Computed properties of InTiGa2 (P4/mmm)

This crystal was built from MgTiGa2 (P4/mmm; itself a constructed crystal) by replacing Mg by In.

Structure relaxed by r2SCAN in our DFT code. Also run on that structure: RPA@r2SCAN (VASP). Relaxed separately: the hybrid HSE06 (our DFT code) and the machine-learned potential PET-MAD-S 1.6.

Computing times, on virtual CPUs of a shared AMD EPYC server
Method | k-points | One run
r2SCAN (our DFT code) | 10×10×11 | 34 s on 1 CPU
r2SCAN (GPAW) | 10×10×11 | not given
MS-B86bl (VASP) | 10×10×11 | not given
MS2 (GPAW) | 10×10×11 | not given
HSE03 (our DFT code) | 8×8×9 | 32 s on 4 CPUs
HSE06 (our DFT code) | 8×8×9 | 36 s on 4 CPUs
RPA@r2SCAN (VASP) | n/a | not given
PET-MAD-S 1.6 | n/a | under 1 s on 1 CPU
PBEsol+DMFT (w2dynamics) | 14×12×12 | not given
One run is the wall time to compute the 4-atom cell from scratch, at fixed geometry with those k-points, plus any analysis of its bands, orbitals and charges, which differs between methods. The RPA's time for a cell covers about twenty starts of its program, on the primitive cell and several k-meshes, which count as one run. DMFT's k-points and times are for primitive cells, which can have fewer atoms, and one run covers its bands and all the iterations of its loop.

The RPA's numerical error is about 5 meV per atom in a crystal with a clear gap and 15 in one without, or at times three times that, so it doesn't resolve smaller differences. The Fermi velocity is from interpolated bands, which at times puts it 10 to 20% too low. HSE06 tends to make a metal's bands too wide and its moments too large, so a GGA is often nearer to measurement. The density of states is a broadened average over interpolated bands, and can be 20% or more from the value at the Fermi level itself.

Property | r2SCAN | HSE06 | RPA@r2SCAN | PET-MAD-S 1.6
Formation energy (eV/atom) | −0.190 | −0.176 | −0.179 | −0.225
Volume per atom (Å³) | 17.39 | 17.42 | n/a | 17.36
Bulk modulus (GPa) | n/a | n/a | n/a | 84
Density of states at E_F (states/eV per atom) | 0.58 | 0.50 | n/a | n/a
Highest phonon at Γ (cm⁻¹) | 221 | 222 | n/a | 213
Mean Fermi velocity (10⁵ m/s) | 5.5 | 6.1 | n/a | n/a

It has no band gap in r2SCAN. It has none in HSE03 or HSE06 either. Dynamical mean-field theory (PBEsol+DMFT in w2dynamics; U = 3.7 eV and J = 0.57 eV on Ti d) describes the paramagnet at 600 K. Such results depend on U and J. The paramagnet is a Fermi liquid. It has a mass enhancement of 1.1 and no large unscreened d moment.

At 0 K, r2SCAN finds no imaginary vibration at the zone centre, though PBEsol in our DFT code finds almost no stiffness against one strain.

The crystal is tetragonal (P4/mmm). Its primitive cell in fractional coordinates:
a, b, c = 4.183, 4.183, 3.976 Å; α, β, γ = 90°, 90°, 90°
In 0 0 0
Ti 0.5 0.5 0
Ga 0 0.5 0.5
Ga 0.5 0 0.5